Relaxed structures from a DFT study of Si on Ga's site next to a vacancy of As in GaAs (F-43m)

They can include metastable forms and reference structures, such as a clean host or a free molecule. Learned potentials proposed many of the starting structures, and made any amorphous part.

A periodic cell (As107Ga107Si), relaxed in HSE06:
215
Lattice="0 0 -17.0037 17.0042 0 0 0 -17.0043 0" pbc="T T T"
Ga 8.486 -14.188 -17
Ga 2.869 -14.139 -16.97
Ga 5.685 -11.327 -16.996
Ga 2.85 -8.517 -16.989
Ga 8.517 -8.494 -16.998
Ga 14.188 -8.494 -17
Ga 0.074 -5.667 -16.979
Ga 5.68 -5.683 -16.97
Ga 8.496 -2.828 -17.001
Ga 14.215 -2.772 -16.992
Ga 5.617 -0.03 -16.995
As 15.815 -1.343 -15.812
As 1.442 -15.621 -15.656
As 7.06 -15.612 -15.588
As 12.78 -15.596 -15.605
As 9.923 -12.771 -15.591
As 15.598 -12.757 -15.597
As 4.274 -12.721 -15.565
As 1.42 -9.924 -15.581
As 7.109 -9.917 -15.58
As 12.764 -9.92 -15.591
As 4.271 -7.111 -15.568
As 9.941 -7.074 -15.586
As 15.61 -7.068 -15.586
As 7.104 -4.26 -15.575
As 1.537 -4.23 -15.619
As 12.788 -4.222 -15.599
As 4.197 -1.532 -15.642
As 9.923 -1.416 -15.588
Ga 0.042 -2.809 -14.261
Ga 14.298 -0.018 -14.295
Ga 0.017 -14.206 -14.218
Ga 5.673 -14.174 -14.166
Ga 11.352 -14.187 -14.177
Ga 2.843 -11.327 -14.154
Ga 8.517 -11.347 -14.166
Ga 14.181 -11.342 -14.176
Ga 0.01 -8.501 -14.167
Ga 5.689 -8.517 -14.15
Ga 11.35 -8.501 -14.171
Ga 2.869 -5.683 -14.159
Ga 8.524 -5.667 -14.158
Ga 14.187 -5.651 -14.174
Ga 5.663 -2.856 -14.176
Ga 11.357 -2.824 -14.176
Ga 2.844 -0.03 -14.222
Ga 8.497 -0.006 -14.172
As 4.251 -15.612 -12.779
As 9.923 -15.594 -12.76
As 15.609 -15.6 -12.781
As 1.422 -12.776 -12.777
As 12.758 -12.757 -12.761
As 9.928 -9.918 -12.754
As 15.593 -9.92 -12.756
As 1.427 -7.084 -12.751
As 12.766 -7.074 -12.76
As 9.937 -4.239 -12.75
As 15.626 -4.219 -12.802
As 1.428 -1.421 -12.776
As 7.079 -1.424 -12.76
As 12.821 -1.397 -12.82
As 7.092 -12.759 -12.747
As 4.259 -9.917 -12.73
As 7.098 -7.081 -12.741
As 4.264 -4.26 -12.735
Ga 2.839 -14.188 -11.353
Ga 14.179 -14.184 -11.359
Ga 0.008 -11.351 -11.351
Ga 0.01 -5.647 -11.357
Ga 14.191 -2.825 -11.37
Ga 0.016 -0.007 -11.353
Ga 11.364 -0.007 -11.368
Ga 8.508 -14.179 -11.332
Ga 5.673 -11.347 -11.322
Ga 11.342 -11.339 -11.34
Ga 2.841 -8.494 -11.322
Ga 8.51 -8.504 -11.329
Ga 14.177 -8.497 -11.342
Ga 5.681 -5.667 -11.315
Ga 11.347 -5.663 -11.335
Ga 2.838 -2.828 -11.343
Ga 8.504 -2.83 -11.336
Ga 5.667 -0.006 -11.342
As 1.419 -15.591 -9.925
As 7.079 -15.594 -9.916
As 12.756 -15.589 -9.932
As 4.248 -12.771 -9.916
As 9.919 -12.752 -9.921
As 15.588 -12.76 -9.934
As 1.42 -9.926 -9.923
As 7.085 -9.918 -9.911
As 12.755 -9.913 -9.926
As 4.253 -7.074 -9.898
As 9.923 -7.077 -9.916
As 15.594 -7.066 -9.936
As 1.421 -4.242 -9.921
As 7.089 -4.239 -9.902
As 12.766 -4.234 -9.933
As 4.251 -1.416 -9.916
As 9.918 -1.406 -9.921
As 15.594 -1.413 -9.93
Ga 2.833 -17.003 -8.499
Ga 14.174 -17.002 -8.513
Ga 0.001 -14.169 -8.51
Ga 5.662 -14.187 -8.487
Ga 11.33 -14.176 -8.509
Ga 2.833 -11.343 -8.498
Ga 8.499 -11.339 -8.497
Ga 14.169 -11.339 -8.516
Ga -0.001 -8.494 -8.52
Ga 5.668 -8.501 -8.489
Ga 11.335 -8.501 -8.504
Ga 8.504 -5.663 -8.493
Ga 14.17 -5.66 -8.512
Ga 2.837 -5.643 -8.486
Ga 0.004 -2.825 -8.507
Ga 5.663 -2.824 -8.482
Ga 11.33 -2.831 -8.509
Ga 8.471 -0.007 -8.475
As 4.234 -15.596 -7.059
As 9.908 -15.589 -7.083
As 15.578 -15.579 -7.093
As 1.411 -12.756 -7.082
As 7.078 -12.757 -7.081
As 12.743 -12.749 -7.097
As 4.248 -9.92 -7.076
As 9.913 -9.913 -7.084
As 15.582 -9.906 -7.105
As 1.425 -7.086 -7.088
As 7.079 -7.074 -7.073
As 12.748 -7.072 -7.091
As 4.24 -4.222 -7.052
As 9.906 -4.234 -7.074
As 15.592 -4.245 -7.086
As 1.413 -1.411 -7.08
As 12.747 -1.407 -7.092
As 7.019 -1.397 -7.019
Ga 0.024 -16.961 -5.679
Ga 11.326 -17.002 -5.665
Ga 8.48 -14.184 -5.66
Ga 14.163 -14.156 -5.676
Ga 5.663 -11.342 -5.658
Ga 11.323 -11.339 -5.67
Ga 17.001 -11.316 -5.687
Ga 2.839 -8.494 -5.652
Ga 8.497 -8.497 -5.662
Ga 14.158 -8.502 -5.681
Ga 5.665 -5.651 -5.652
Ga 11.327 -5.66 -5.669
Ga 16.993 -5.687 -5.678
Ga 14.155 -2.837 -5.684
Ga 2.821 -14.175 -5.649
Ga 2.847 -2.772 -5.625
Ga 8.47 -2.825 -5.648
Ga 5.544 -0.018 -5.541
As 12.747 -15.579 -4.261
As 9.905 -12.76 -4.252
As 15.56 -12.703 -4.279
As 1.42 -9.92 -4.252
As 12.734 -9.906 -4.257
As 15.586 -7.096 -4.253
As 1.461 -4.277 -4.252
As 15.57 -1.365 -4.269
As 1.397 -15.572 -4.221
As 7.058 -15.6 -4.23
As 4.242 -12.757 -4.242
As 7.083 -9.92 -4.246
As 4.253 -7.068 -4.229
As 9.904 -7.066 -4.246
As 7.038 -4.219 -4.214
As 12.753 -4.245 -4.247
As 9.909 -1.413 -4.246
As 4.027 -1.343 -4.024
Ga 16.789 -3.048 -3.051
Ga 16.96 -14.126 -2.88
Ga 14.16 -16.961 -2.811
Ga 5.621 -14.207 -2.818
Ga 11.329 -14.169 -2.834
Ga 8.488 -11.351 -2.827
Ga 2.828 -11.341 -2.822
Ga 14.152 -11.316 -2.838
Ga 0.001 -8.514 -2.834
Ga 5.672 -8.501 -2.825
Ga 11.319 -8.494 -2.836
Ga 2.86 -5.667 -2.762
Ga 14.161 -5.687 -2.846
Ga 8.482 -5.647 -2.825
Ga 5.578 -2.809 -2.794
Ga 11.332 -2.825 -2.831
Ga 8.486 -0.007 -2.819
Ga 2.37 -0.013 -2.422
As 4.182 -15.621 -1.393
As 9.915 -15.591 -1.417
As 15.618 -15.572 -1.438
As 1.416 -12.764 -1.42
As 7.062 -12.776 -1.413
As 12.758 -12.756 -1.424
As 4.258 -9.924 -1.415
As 9.916 -9.927 -1.415
As 15.587 -9.92 -1.416
As 1.426 -7.11 -1.41
As 7.088 -7.084 -1.409
As 12.751 -7.086 -1.41
As 15.587 -4.277 -1.374
As 9.918 -4.242 -1.414
As 7.063 -1.421 -1.407
As 12.759 -1.411 -1.423
As 4.22 -4.23 -1.298
Ga 0.413 -0.013 -0.464
Si 2.676 -2.721 -0.16
Ga 11.34 -17.003 -0.002
Ga 14.19 -14.175 -0.014
Ga 0.013 -11.341 -0.008
Ga 11.341 -11.343 -0.002
Ga 11.353 -5.643 0.001
